Relaxed point defects in BaCu2SnSe4 (Ama2)

Each is one defect in a periodic cell, named by the atoms that it adds and removes. Nearby atoms may have rearranged, and its site needn't be the most stable one. Unless it was free, the lattice is the bulk crystal's, which may come from another functional.

One Se vacancy (Ba6Cu12Se23Sn6, charge -2), relaxed in r2SCAN+rVV10:
47
Lattice="-11.0311 0 0 0 -11.2314 0 0 -5.6157 10.1165" pbc="T T T"
Ba -11.006 -11.182 0.061
Ba -5.586 -11.173 0.1
Se -10.153 -8.313 1.561
Se -6.385 -8.303 1.591
Se -4.79 -2.908 1.628
Se -0.742 -2.903 1.61
Se -2.765 -10.492 1.755
Se -2.758 -6.91 1.838
Se -8.288 -4.429 1.826
Se -8.302 -11.807 1.884
Cu -4.205 -8.785 2.609
Cu -1.282 -8.823 2.578
Sn -2.761 -1.681 2.647
Cu -9.598 -2.475 2.67
Cu -6.976 -2.45 2.661
Sn -8.285 -9.374 3.203
Ba -5.417 -5.671 3.362
Ba -0.082 -5.683 3.351
Se -0.503 -8.691 4.813
Se -4.947 -8.667 4.873
Se -10.269 -13.998 5.006
Se -6.273 -13.984 4.987
Se -8.244 -6.26 4.982
Se -2.768 -12.574 5.178
Se -2.744 -5.16 5.211
Cu -9.598 -7.944 5.911
Cu -4.079 -14.514 6.042
Cu -1.442 -14.509 6.044
Cu -6.868 -7.892 5.965
Sn -8.263 -3.921 6.098
Sn -2.717 -7.72 6.351
Ba -5.484 -11.24 6.68
Ba -0.043 -11.239 6.666
Se -10.247 -8.345 8.245
Se -0.771 -14.077 8.349
Se -8.278 -11.873 8.312
Se -6.309 -8.334 8.289
Se -4.76 -14.109 8.353
Se -2.76 -10.467 8.408
Se -8.296 -15.642 8.591
Se -2.808 -6.627 8.874
Cu -9.579 -13.671 9.373
Cu -6.965 -13.655 9.398
Sn -2.771 -12.876 9.44
Sn -8.286 -9.523 9.433
Cu -4.101 -8.64 9.409
Cu -1.434 -8.614 9.393

One Ba vacancy (Ba5Cu12Se24Sn6, charge -2), relaxed in r2SCAN+rVV10:
47
Lattice="-11.0311 0 0 0 -11.2314 0 0 -5.6157 10.1165" pbc="T T T"
Se -8.319 -11.937 1.596
Se -2.704 -10.511 1.587
Se -6.303 -8.367 1.634
Se -10.27 -8.312 1.648
Se -4.725 -2.864 1.646
Se -0.751 -2.92 1.646
Se -2.786 -6.866 1.804
Se -8.26 -4.389 1.819
Sn -8.331 -9.612 2.641
Cu -6.95 -2.401 2.647
Sn -2.685 -1.608 2.629
Cu -4.086 -8.843 2.668
Cu -1.423 -8.755 2.678
Cu -9.611 -2.47 2.666
Ba -5.513 -5.617 3.324
Ba -0.004 -5.618 3.361
Se -10.23 -13.981 5.01
Se -6.294 -13.967 4.98
Se -4.741 -8.491 4.983
Se -0.782 -8.481 5.003
Se -8.259 -6.293 5.061
Se -2.764 -4.929 5.057
Se -2.749 -12.458 5.161
Se -8.28 -10.025 5.179
Cu -4.092 -14.362 6.047
Cu -6.944 -8.101 6.041
Cu -1.427 -14.346 6.059
Cu -9.599 -8.116 6.061
Sn -2.764 -7.285 6.123
Sn -8.256 -3.945 6.142
Ba -5.508 -11.233 6.709
Ba -0.002 -11.235 6.744
Se -0.774 -14.178 8.37
Se -4.753 -14.096 8.365
Se -8.276 -11.963 8.439
Se -2.746 -10.503 8.447
Se -6.275 -8.373 8.365
Se -10.24 -8.297 8.381
Se -8.324 -15.699 8.625
Se -2.707 -6.807 8.604
Cu -9.659 -13.82 9.447
Cu -6.983 -13.787 9.42
Sn -2.712 -12.912 9.404
Sn -8.303 -9.563 9.414
Cu -4.053 -8.687 9.439
Cu -1.362 -8.662 9.455
Ba -5.507 -5.617 10.095

One Ba vacancy (Ba5Cu12Se24Sn6, charge -1, atomic moments summing to 0.9 μB), relaxed in r2SCAN+rVV10:
47
Lattice="-11.0311 0 0 0 -11.2314 0 0 -5.6157 10.1165" pbc="T T T"
Se -8.333 -11.947 1.575
Se -2.694 -10.504 1.571
Se -6.299 -8.4 1.636
Se -10.272 -8.304 1.663
Se -0.743 -2.924 1.652
Se -4.727 -2.84 1.651
Se -2.793 -6.871 1.804
Se -8.253 -4.384 1.82
Sn -8.339 -9.628 2.645
Cu -6.952 -2.394 2.644
Sn -2.68 -1.597 2.628
Cu -4.079 -8.842 2.667
Cu -1.426 -8.769 2.677
Cu -9.605 -2.46 2.672
Ba -5.511 -5.616 3.316
Ba -0.002 -5.614 3.365
Se -10.24 -13.982 5.009
Se -6.29 -13.965 4.978
Se -4.747 -8.487 4.983
Se -0.769 -8.466 4.999
Se -8.254 -6.294 5.058
Se -2.767 -4.923 5.062
Se -2.746 -12.466 5.16
Se -8.282 -10.02 5.183
Cu -4.093 -14.359 6.049
Cu -6.945 -8.104 6.044
Cu -1.425 -14.359 6.059
Cu -9.597 -8.104 6.063
Sn -2.768 -7.282 6.115
Sn -8.254 -3.944 6.134
Ba -5.504 -11.233 6.709
Ba -0.005 -11.24 6.741
Se -0.785 -14.192 8.369
Se -4.753 -14.088 8.366
Se -6.274 -8.391 8.366
Se -10.235 -8.294 8.377
Se -8.293 -11.974 8.458
Se -2.739 -10.493 8.466
Se -8.334 -15.677 8.62
Se -2.703 -6.827 8.598
Cu -6.976 -13.783 9.422
Sn -2.713 -12.909 9.403
Sn -8.3 -9.57 9.416
Cu -4.056 -8.69 9.447
Cu -9.683 -13.814 9.456
Cu -1.34 -8.656 9.456
Ba -5.507 -5.621 10.067

One Sn vacancy (Ba6Cu12Se24Sn5, charge -4), relaxed in r2SCAN+rVV10:
47
Lattice="-11.0311 0 0 0 -11.2314 0 0 -5.6157 10.1165" pbc="T T T"
Ba -10.859 -11.159 0.194
Ba -5.695 -11.146 0.205
Se -4.735 -2.945 1.621
Se -0.779 -2.939 1.619
Se -2.763 -10.57 1.655
Se -2.761 -6.767 1.748
Se -8.278 -11.941 1.799
Se -10.182 -8.46 1.784
Se -6.351 -8.424 1.772
Se -8.275 -4.519 1.835
Cu -1.41 -8.716 2.529
Cu -4.104 -8.714 2.557
Cu -9.603 -2.503 2.589
Cu -6.941 -2.496 2.587
Sn -2.757 -1.697 2.688
Ba -10.965 -5.767 3.237
Ba -5.576 -5.757 3.254
Se -4.715 -8.504 4.975
Se -0.787 -8.497 4.955
Se -2.753 -4.937 5.01
Se -10.266 -2.817 4.956
Se -6.279 -2.802 4.952
Se -8.272 -6.334 5.109
Se -2.759 -12.451 5.19
Se -8.273 -10.045 5.16
Cu -9.592 -8.21 5.996
Cu -6.958 -8.203 5.987
Cu -4.087 -14.378 6.07
Cu -1.434 -14.37 6.071
Sn -2.747 -7.297 6.086
Sn -8.27 -3.965 6.098
Ba -10.86 -11.233 6.619
Ba -5.691 -11.23 6.629
Se -2.761 -10.491 8.329
Se -6.275 -8.274 8.348
Se -4.777 -14.078 8.362
Se -0.736 -14.066 8.363
Se -10.28 -8.289 8.358
Se -8.28 -11.893 8.549
Se -8.277 -15.492 8.631
Se -2.766 -6.753 8.594
Sn -2.761 -12.869 9.373
Cu -4.088 -8.683 9.41
Cu -1.444 -8.688 9.412
Sn -8.27 -9.46 9.475
Cu -9.645 -13.576 9.663
Cu -6.935 -13.584 9.653

One Sn vacancy (Ba6Cu12Se24Sn5, charge -3, atomic moments summing to 0.8 μB), relaxed in r2SCAN+rVV10:
47
Lattice="-11.0311 0 0 0 -11.2314 0 0 -5.6157 10.1165" pbc="T T T"
Ba -10.886 -11.151 0.162
Ba -5.653 -11.154 0.161
Se -2.746 -10.559 1.649
Se -4.727 -2.922 1.628
Se -0.765 -2.912 1.621
Se -10.158 -8.472 1.785
Se -6.371 -8.465 1.766
Se -2.784 -6.796 1.755
Se -8.274 -4.415 1.833
Se -8.263 -11.876 1.893
Cu -4.117 -8.722 2.539
Cu -1.393 -8.719 2.523
Cu -6.937 -2.453 2.615
Cu -9.601 -2.448 2.645
Sn -2.748 -1.681 2.688
Ba -10.977 -5.763 3.229
Ba -5.576 -5.749 3.261
Se -4.712 -8.506 4.964
Se -0.795 -8.5 4.952
Se -2.757 -4.935 5.006
Se -10.276 -2.832 4.975
Se -6.272 -2.818 4.957
Se -8.276 -6.351 5.089
Se -2.761 -12.462 5.192
Se -8.28 -10.074 5.165
Cu -9.599 -8.226 5.975
Cu -6.956 -8.225 5.964
Cu -4.087 -14.386 6.081
Cu -1.444 -14.377 6.083
Sn -2.75 -7.293 6.081
Sn -8.269 -3.989 6.086
Ba -10.895 -11.24 6.633
Ba -5.662 -11.239 6.631
Se -2.761 -10.486 8.347
Se -10.268 -8.284 8.35
Se -6.277 -8.28 8.334
Se -4.781 -14.075 8.371
Se -0.745 -14.07 8.37
Se -8.28 -11.915 8.545
Se -8.28 -15.487 8.62
Se -2.762 -6.765 8.587
Sn -2.763 -12.865 9.374
Sn -8.268 -9.489 9.431
Cu -4.09 -8.684 9.414
Cu -1.432 -8.686 9.412
Cu -9.657 -13.581 9.663
Cu -6.937 -13.613 9.653

One interstitial Se atom (Ba6Cu12Se25Sn6, charge -2), relaxed in r2SCAN+rVV10:
49
Lattice="-11.0311 0 0 0 -11.2314 0 0 -5.6157 10.1165" pbc="T T T"
Ba -10.964 -11.245 0.088
Se -10.183 -8.195 1.526
Se -8.051 -12.082 1.562
Se -2.861 -10.513 1.553
Se -0.713 -3.05 1.581
Se -6.393 -8.513 1.789
Se -4.618 -2.86 1.752
Se -2.725 -6.972 1.883
Se -8.194 -4.501 1.868
Cu -1.192 -9.071 2.66
Cu -4.128 -8.819 2.731
Cu -9.713 -2.228 2.67
Sn -2.543 -1.587 2.696
Sn -8.55 -9.823 2.774
Cu -6.93 -2.613 2.754
Ba -5.442 -5.682 3.284
Se -10.94 -11.158 3.387
Ba -10.99 -5.665 3.395
Se -0.739 -8.459 5.027
Se -10.171 -2.839 5.003
Se -6.254 -14.037 5.062
Se -4.637 -8.453 5.08
Se -8.165 -6.39 5.055
Se -2.742 -4.884 5.08
Se -2.763 -12.5 5.23
Se -8.101 -10.038 5.306
Cu -1.344 -14.36 6.045
Cu -9.559 -8.146 6.012
Cu -4.057 -14.37 6.147
Cu -6.837 -8.115 6.124
Sn -8.232 -4.051 6.106
Sn -2.649 -7.217 6.157
Ba -10.954 -11.259 6.647
Ba -5.427 -11.233 6.71
Se -0.724 -14.134 8.365
Se -8.166 -11.919 8.419
Se -2.701 -10.535 8.449
Se -6.199 -8.398 8.442
Se -10.175 -8.348 8.357
Se -4.724 -14.047 8.451
Se -8.233 -15.644 8.623
Se -2.713 -6.822 8.672
Cu -9.56 -13.675 9.345
Cu -1.338 -8.757 9.394
Sn -2.681 -12.898 9.49
Sn -8.226 -9.58 9.5
Cu -6.941 -13.716 9.589
Cu -4.002 -8.775 9.566
Ba -5.481 -5.605 10.043

One interstitial Se atom (Ba6Cu12Se25Sn6, charge -1, atomic moments summing to 0.8 μB), loosely relaxed in r2SCAN+rVV10:
49
Lattice="-11.0311 0 0 0 -11.2314 0 0 -5.6157 10.1165" pbc="T T T"
Ba -10.972 -11.251 0.039
Se -10.181 -8.212 1.547
Se -8.054 -12.032 1.586
Se -2.851 -10.527 1.61
Se -0.725 -3.021 1.595
Se -4.614 -2.881 1.707
Se -6.401 -8.475 1.765
Se -2.703 -7.019 1.903
Se -8.233 -4.39 1.887
Cu -1.205 -9.07 2.699
Cu -4.175 -8.829 2.711
Cu -6.864 -2.548 2.737
Cu -9.687 -2.2 2.699
Sn -2.583 -1.623 2.716
Sn -8.503 -9.768 2.79
Se -10.921 -11.172 3.33
Ba -5.461 -5.675 3.272
Ba -10.988 -5.649 3.389
Se -0.711 -8.427 5.048
Se -10.188 -2.852 5.032
Se -6.243 -14.013 5.051
Se -4.662 -8.489 5.055
Se -8.173 -6.365 5.055
Se -2.747 -4.899 5.064
Se -2.765 -12.513 5.244
Se -8.104 -10.025 5.319
Cu -4.065 -14.388 6.148
Cu -1.374 -14.377 6.065
Cu -9.525 -8.132 6.052
Cu -6.837 -8.1 6.121
Sn -2.694 -7.238 6.102
Sn -8.205 -4.031 6.1
Ba -10.96 -11.258 6.657
Ba -5.428 -11.242 6.742
Se -0.722 -14.143 8.367
Se -8.178 -11.922 8.443
Se -10.181 -8.354 8.374
Se -6.206 -8.394 8.438
Se -4.723 -14.072 8.452
Se -2.688 -10.569 8.463
Se -8.231 -15.647 8.609
Se -2.69 -6.874 8.608
Cu -9.564 -13.687 9.354
Cu -1.334 -8.789 9.405
Sn -2.678 -12.927 9.493
Sn -8.224 -9.575 9.491
Cu -4.001 -8.788 9.518
Cu -6.939 -13.725 9.567
Ba -5.463 -5.623 10.033

One interstitial Se atom (Ba6Cu12Se25Sn6, charge -3, atomic moments summing to 0.7 μB), loosely relaxed in r2SCAN+rVV10:
49
Lattice="-11.0311 0 0 0 -11.2314 0 0 -5.6157 10.1165" pbc="T T T"
Ba -10.962 -11.258 0.086
Se -2.845 -10.441 1.493
Se -10.233 -8.138 1.502
Se -0.677 -3.119 1.511
Se -8.046 -0.874 1.522
Se -6.383 -8.491 1.786
Se -4.558 -2.793 1.813
Se -2.748 -6.894 1.902
Se -8.172 -4.525 1.869
Cu -1.196 -9.051 2.631
Cu -9.704 -2.267 2.591
Cu -4.121 -8.785 2.714
Cu -6.906 -2.611 2.727
Sn -2.387 -12.728 2.759
Sn -8.553 -9.804 2.77
Ba -5.439 -5.651 3.296
Se -10.994 -11.231 3.364
Ba -10.992 -5.651 3.391
Se -0.732 -8.456 4.999
Se -10.175 -2.815 4.968
Se -6.274 -14.037 5.064
Se -4.648 -8.466 5.068
Se -8.162 -6.395 5.051
Se -2.748 -4.89 5.094
Se -2.831 -12.471 5.334
Se -8.105 -10.078 5.356
Cu -1.356 -14.352 6.013
Cu -9.546 -8.172 5.979
Cu -6.839 -8.132 6.132
Sn -8.257 -4.048 6.104
Cu -4.08 -14.389 6.167
Sn -2.657 -7.239 6.162
Ba -10.988 -11.26 6.655
Ba -5.444 -11.242 6.756
Se -0.714 -14.153 8.327
Se -10.175 -8.345 8.323
Se -8.181 -11.924 8.439
Se -4.735 -14.059 8.467
Se -2.735 -10.56 8.489
Se -6.194 -8.401 8.46
Se -8.217 -15.659 8.625
Se -2.713 -6.831 8.679
Cu -9.558 -13.705 9.34
Cu -1.336 -8.794 9.342
Sn -2.666 -12.939 9.52
Sn -8.234 -9.57 9.507
Cu -6.945 -13.71 9.595
Cu -3.994 -8.768 9.626
Ba -5.47 -5.605 10.082

One interstitial Ba atom (Ba7Cu12Se24Sn6, charge +2), loosely relaxed in r2SCAN+rVV10:
49
Lattice="-11.0311 0 0 0 -11.2314 0 0 -5.6157 10.1165" pbc="T T T"
Se -6.161 -8.303 1.564
Se -4.803 -2.952 1.558
Se -0.707 -2.765 1.649
Se -8.29 -11.926 1.673
Se -2.675 -10.547 1.677
Se -10.234 -8.467 1.653
Se -2.771 -6.779 1.823
Se -8.209 -4.489 1.838
Cu -6.914 -2.466 2.644
Sn -2.879 -1.752 2.648
Sn -8.07 -9.497 2.666
Cu -4.038 -8.777 2.669
Cu -1.495 -8.567 2.744
Cu -9.433 -2.681 2.797
Ba -11.01 -5.619 3.287
Ba -5.482 -5.627 3.411
Ba -11.003 -11.244 3.544
Se -6.231 -13.942 4.963
Se -4.738 -8.535 4.974
Se -8.283 -6.319 5.042
Se -2.695 -4.916 5.048
Se -10.21 -14.016 5.098
Se -0.763 -8.459 5.067
Se -2.7 -12.464 5.17
Se -8.277 -10.059 5.188
Cu -4.062 -14.403 6.037
Cu -6.918 -8.078 5.987
Cu -1.427 -14.363 6.121
Cu -9.553 -8.139 6.084
Sn -2.808 -7.274 6.075
Sn -8.15 -3.969 6.083
Ba -5.474 -11.237 6.716
Ba -11.008 -11.233 7.13
Se -4.699 -14.145 8.341
Se -6.289 -8.312 8.309
Se -0.744 -14.059 8.417
Se -10.217 -8.408 8.407
Se -8.184 -11.937 8.467
Se -2.778 -10.516 8.468
Se -8.195 -15.619 8.587
Se -2.772 -6.878 8.573
Cu -6.845 -13.709 9.395
Cu -4.147 -8.754 9.379
Cu -9.539 -13.728 9.45
Sn -2.782 -12.896 9.457
Sn -8.184 -9.561 9.467
Cu -1.42 -8.751 9.474
Ba -11.007 -5.623 9.735
Ba -5.476 -5.621 10.074

One interstitial Cu atom (Ba6Cu13Se24Sn6, charge +1), relaxed in r2SCAN+rVV10:
49
Lattice="-11.0311 0 0 0 -11.2314 0 0 -5.6157 10.1165" pbc="T T T"
Se -10.312 -8.315 1.594
Se -6.283 -8.297 1.571
Se -4.765 -2.862 1.629
Se -0.811 -2.859 1.624
Se -8.296 -11.854 1.715
Se -2.786 -10.503 1.68
Se -2.785 -6.843 1.806
Se -8.306 -4.38 1.819
Cu -9.677 -2.472 2.619
Cu -6.943 -2.488 2.645
Sn -8.292 -9.42 2.66
Cu -4.125 -8.729 2.684
Cu -1.46 -8.731 2.697
Sn -2.785 -1.632 2.697
Ba -5.519 -5.603 3.31
Ba -0.055 -5.604 3.303
Cu -8.333 -12.4 4.275
Se -10.224 -13.964 5.02
Se -6.387 -13.954 5.022
Se -4.773 -8.474 4.99
Se -0.785 -8.458 4.988
Se -8.3 -6.346 5
Se -2.786 -4.875 5.042
Se -2.794 -12.436 5.197
Se -8.312 -10.081 5.157
Cu -4.12 -14.326 6.054
Cu -1.487 -14.325 6.075
Cu -9.624 -8.079 6.053
Cu -6.923 -8.004 6.06
Sn -2.781 -7.253 6.056
Sn -8.304 -4.053 6.153
Ba -5.507 -11.19 6.733
Ba -0.078 -11.2 6.724
Se -4.776 -14.107 8.354
Se -0.778 -14.094 8.357
Se -8.303 -11.908 8.372
Se -2.785 -10.514 8.433
Se -10.28 -8.347 8.365
Se -6.315 -8.339 8.368
Se -2.783 -6.85 8.562
Se -8.304 -15.665 8.658
Cu -9.617 -13.68 9.404
Cu -6.966 -13.674 9.372
Sn -2.779 -12.89 9.42
Sn -8.296 -9.558 9.425
Cu -4.119 -8.74 9.429
Cu -1.44 -8.745 9.424
Ba -5.513 -5.607 10.08
Ba -0.064 -5.606 10.076

One interstitial Sn atom (Ba6Cu12Se24Sn7, charge +4), loosely relaxed in r2SCAN+rVV10:
49
Lattice="-11.0311 0 0 0 -11.2314 0 0 -5.6157 10.1165" pbc="T T T"
Se -2.808 -10.23 1.358
Se -8.313 -11.937 1.642
Se -10.265 -8.419 1.576
Se -6.353 -8.401 1.572
Se -4.712 -2.787 1.726
Se -0.875 -2.788 1.691
Se -8.327 -4.31 1.765
Se -2.794 -6.711 1.88
Sn -2.78 -12.42 2.533
Cu -4.153 -8.665 2.614
Cu -1.433 -8.679 2.582
Cu -9.704 -2.43 2.594
Cu -6.934 -2.444 2.582
Sn -8.295 -9.611 2.703
Ba -10.798 -5.727 3.258
Ba -5.828 -5.733 3.256
Sn -2.799 -4.044 3.804
Se -10.214 -13.962 4.94
Se -4.816 -8.507 4.906
Se -0.781 -8.511 4.884
Se -6.377 -2.756 4.934
Se -2.798 -12.691 5.115
Se -8.31 -10.005 5.21
Se -8.309 -6.372 5.198
Cu -4.376 -14.541 6.055
Cu -1.191 -14.462 6.054
Cu -9.694 -8.143 6.058
Cu -6.943 -8.145 6.09
Sn -8.302 -3.971 6.096
Sn -2.795 -7.646 6.15
Se -2.743 -5.005 6.438
Ba -5.575 -11.248 6.63
Ba -0.014 -11.227 6.617
Se -8.314 -11.901 8.338
Se -2.802 -10.459 8.332
Se -4.798 -13.949 8.397
Se -0.747 -13.934 8.398
Se -10.342 -8.4 8.374
Se -6.291 -8.423 8.391
Se -8.294 -15.515 8.599
Se -2.835 -7.115 8.708
Cu -9.614 -13.588 9.431
Cu -6.966 -13.59 9.397
Sn -2.78 -12.776 9.447
Sn -8.325 -9.573 9.374
Cu -4.186 -8.943 9.584
Cu -1.421 -8.917 9.55
Ba -11.007 -5.584 9.921
Ba -5.623 -5.588 9.924

One interstitial Sn atom (Ba6Cu12Se24Sn7, charge +2), loosely relaxed in r2SCAN+rVV10:
49
Lattice="-11.0311 0 0 0 -11.2314 0 0 -5.6157 10.1165" pbc="T T T"
Se -6.137 -8.288 1.501
Se -10.207 -8.37 1.618
Se -4.778 -2.847 1.636
Se -0.755 -2.845 1.618
Se -2.718 -10.557 1.658
Se -8.325 -11.842 1.752
Se -2.678 -6.932 1.88
Se -8.244 -4.414 1.862
Sn -8.088 -9.335 2.668
Cu -1.329 -8.902 2.75
Cu -4.043 -8.812 2.689
Cu -9.595 -2.595 2.737
Cu -6.968 -2.425 2.664
Sn -2.789 -1.681 2.701
Ba -0.008 -5.658 3.325
Ba -5.438 -5.604 3.323
Sn -10.556 -11.405 3.547
Se -6.25 -13.95 4.968
Se -4.769 -8.525 4.966
Se -8.263 -6.312 5.025
Se -10.244 -14 5.085
Se -8.363 -10.049 5.146
Se -0.753 -8.518 5.068
Se -2.719 -4.927 5.057
Se -2.693 -12.472 5.206
Cu -4.077 -14.384 6.031
Cu -1.458 -14.398 6.129
Cu -9.55 -8.116 6.067
Cu -6.894 -7.992 6.058
Sn -2.787 -7.307 6.057
Sn -8.168 -3.966 6.087
Ba -5.49 -11.238 6.707
Ba -0.077 -11.205 7.038
Se -4.705 -14.133 8.344
Se -0.762 -14.083 8.401
Se -8.254 -11.914 8.427
Se -10.232 -8.36 8.392
Se -6.284 -8.37 8.358
Se -2.819 -10.538 8.529
Se -8.251 -15.618 8.59
Se -2.781 -6.877 8.557
Cu -6.884 -13.686 9.336
Cu -9.584 -13.694 9.413
Cu -1.421 -8.749 9.419
Sn -2.768 -12.921 9.496
Sn -8.247 -9.559 9.47
Cu -4.118 -8.737 9.472
Ba -0.026 -5.603 9.888
Ba -5.493 -5.624 10.034

One interstitial Sn atom (Ba6Cu12Se24Sn7, charge +1, atomic moments summing to 0.7 μB), loosely relaxed in r2SCAN+rVV10:
49
Lattice="-11.0311 0 0 0 -11.2314 0 0 -5.6157 10.1165" pbc="T T T"
Se -6.054 -8.219 1.346
Se -2.71 -10.527 1.643
Se -10.196 -8.372 1.604
Se -0.752 -2.862 1.616
Se -4.765 -2.809 1.665
Se -8.235 -4.376 1.845
Se -8.25 -11.71 1.86
Se -2.659 -6.902 1.851
Cu -4.049 -8.773 2.649
Cu -1.285 -8.895 2.731
Cu -9.568 -2.502 2.688
Cu -6.966 -2.381 2.674
Sn -2.748 -1.641 2.702
Sn -7.983 -8.959 2.919
Ba -11.025 -5.653 3.302
Ba -5.427 -5.611 3.268
Sn -10.37 -11.276 3.6
Se -4.771 -8.558 4.941
Se -8.256 -6.421 4.944
Se -10.253 -14.017 5.045
Se -2.72 -4.961 5.035
Se -6.287 -2.796 4.981
Se -0.764 -8.515 5.07
Se -2.73 -12.493 5.218
Se -8.469 -10.243 5.339
Cu -4.084 -14.418 5.978
Cu -1.449 -14.423 6.109
Cu -9.539 -8.186 6.094
Cu -6.874 -8.018 6.062
Sn -2.801 -7.324 6.067
Sn -8.236 -4.053 6.05
Ba -5.533 -11.283 6.691
Ba -0.142 -11.243 7.055
Se -4.704 -14.172 8.283
Se -0.785 -14.142 8.402
Se -8.305 -11.937 8.441
Se -10.259 -8.354 8.41
Se -6.292 -8.375 8.361
Se -2.873 -10.54 8.535
Se -8.266 -15.658 8.566
Se -2.79 -6.863 8.566
Cu -6.897 -13.708 9.236
Cu -9.6 -13.738 9.401
Cu -1.454 -8.746 9.429
Sn -2.79 -12.945 9.475
Sn -8.268 -9.569 9.451
Cu -4.128 -8.714 9.499
Ba -11.008 -5.62 9.978
Ba -5.529 -5.604 10.078

Se in place of one Ba atom (Ba5Cu12Se25Sn6, charge +2), loosely relaxed in r2SCAN+rVV10:
48
Lattice="-11.0311 0 0 0 -11.2314 0 0 -5.6157 10.1165" pbc="T T T"
Se -0.051 -0.341 0.218
Se -0.572 -2.329 1.396
Se -2.738 -10.393 1.52
Se -10.347 -8.604 1.638
Se -6.309 -8.388 1.619
Se -4.577 -2.912 1.617
Se -8.147 -12.008 1.746
Se -2.752 -6.794 1.798
Se -8.228 -4.376 1.832
Sn -2.76 -12.681 2.659
Sn -8.27 -9.66 2.722
Cu -4.099 -8.763 2.678
Cu -1.501 -8.739 2.741
Cu -6.739 -2.486 2.665
Cu -9.496 -2.533 2.78
Ba -10.97 -5.684 3.246
Ba -5.519 -5.647 3.307
Se -6.303 -13.986 5.014
Se -4.746 -8.476 4.978
Se -0.766 -8.438 5.018
Se -8.273 -6.313 5.047
Se -2.767 -4.901 4.962
Se -10.321 -2.832 5.005
Se -2.765 -12.446 5.176
Se -8.313 -9.978 5.263
Cu -6.915 -8.075 6.04
Cu -4.098 -14.396 6.056
Cu -1.506 -14.407 6.106
Cu -9.607 -8.04 6.12
Sn -2.776 -7.234 6.061
Sn -8.301 -3.968 6.127
Ba -0.021 -11.277 6.669
Ba -5.546 -11.229 6.696
Se -0.812 -14.223 8.384
Se -4.807 -14.048 8.36
Se -2.735 -10.553 8.385
Se -6.238 -8.385 8.357
Se -10.237 -8.17 8.404
Se -8.384 -11.937 8.469
Se -8.366 -15.649 8.635
Se -2.716 -6.811 8.558
Cu -1.418 -8.78 9.309
Cu -7.028 -13.739 9.401
Sn -2.737 -12.926 9.419
Sn -8.27 -9.533 9.437
Cu -4.01 -8.704 9.38
Cu -9.693 -13.778 9.503
Ba -5.528 -5.615 10.024

Se in place of one Ba atom (Ba5Cu12Se25Sn6, charge -2), loosely relaxed in r2SCAN+rVV10:
48
Lattice="-11.0311 0 0 0 -11.2314 0 0 -5.6157 10.1165" pbc="T T T"
Ba -5.284 -11.17 0.034
Se -1.942 -10.125 0.345
Se -8.223 -11.904 1.56
Se -6.299 -8.303 1.6
Se -10.099 -8.169 1.646
Se -4.74 -2.972 1.566
Se -0.674 -2.854 1.564
Se -2.788 -6.787 1.836
Se -8.248 -4.395 1.793
Cu -1.268 -8.696 2.426
Se -2.957 -10.598 2.472
Cu -9.541 -2.443 2.618
Cu -6.913 -2.412 2.626
Sn -8.266 -9.604 2.655
Cu -4.182 -8.542 2.749
Sn -2.71 -1.975 2.768
Ba -11.02 -5.578 3.352
Ba -5.552 -5.594 3.395
Se -0.74 -8.507 4.883
Se -10.188 -13.951 4.951
Se -6.292 -13.948 4.971
Se -4.821 -8.475 5.035
Se -8.292 -6.293 5.068
Se -2.747 -4.987 5.094
Se -8.253 -10.036 5.187
Se -2.777 -12.572 5.254
Cu -1.349 -14.445 6.005
Cu -9.641 -8.144 6.033
Cu -4.108 -14.459 6.069
Cu -7.013 -8.077 6.113
Sn -2.73 -7.415 6.081
Sn -8.248 -3.943 6.145
Ba -0.016 -11.209 6.698
Ba -5.485 -11.228 6.754
Se -0.598 -14.082 8.241
Se -4.798 -14.08 8.334
Se -8.268 -11.949 8.404
Se -10.233 -8.303 8.371
Se -6.256 -8.315 8.399
Se -2.717 -10.65 8.485
Se -2.638 -6.902 8.542
Se -8.245 -15.75 8.625
Cu -6.985 -13.776 9.391
Sn -8.28 -9.56 9.391
Cu -4.017 -8.781 9.358
Cu -1.343 -8.808 9.399
Cu -9.569 -13.884 9.452
Sn -2.669 -13.149 9.484

Se in place of one Ba atom (Ba5Cu12Se25Sn6, charge -4), loosely relaxed in r2SCAN+rVV10:
48
Lattice="-11.0311 0 0 0 -11.2314 0 0 -5.6157 10.1165" pbc="T T T"
Se -6.369 -8.323 1.541
Se -8.246 -11.925 1.574
Se -2.605 -10.464 1.65
Se -10.306 -8.28 1.688
Se -0.733 -2.967 1.705
Se -4.702 -2.797 1.655
Se -2.847 -6.8 1.864
Se -8.235 -4.451 1.898
Cu -4.148 -8.861 2.5
Sn -8.349 -9.595 2.644
Cu -9.561 -2.489 2.666
Cu -6.943 -2.424 2.665
Sn -2.641 -1.58 2.668
Cu -1.481 -8.687 2.851
Ba -5.476 -5.68 3.421
Ba -0.144 -5.657 3.535
Se -4.93 -8.739 4.728
Se -10.25 -13.989 5.027
Se -6.287 -13.993 4.994
Se -8.326 -6.345 5.085
Se -2.739 -12.513 5.219
Se -8.425 -10.083 5.179
Se -0.991 -8.419 5.199
Se -2.843 -5.003 5.228
Cu -6.976 -8.184 5.95
Cu -4.107 -14.401 6.142
Cu -9.716 -8.169 6.099
Sn -8.263 -3.977 6.108
Cu -1.454 -14.419 6.192
Sn -3.233 -7.425 6.461
Ba -5.538 -11.226 6.683
Ba -0.101 -11.248 6.762
Se -2.86 -10.212 8.286
Se -6.251 -8.252 8.3
Se -8.309 -11.974 8.404
Se -0.722 -14.511 8.494
Se -4.623 -13.916 8.453
Se -10.221 -8.577 8.45
Se -8.101 -15.659 8.601
Se -2.124 -6.495 8.713
Se -10.887 -5.602 8.679
Cu -6.9 -13.659 9.338
Sn -2.456 -12.633 9.404
Cu -4.117 -8.598 9.448
Cu -9.608 -13.847 9.458
Sn -8.169 -9.61 9.479
Cu -1.448 -8.646 9.51
Ba -5.319 -16.729 10.063
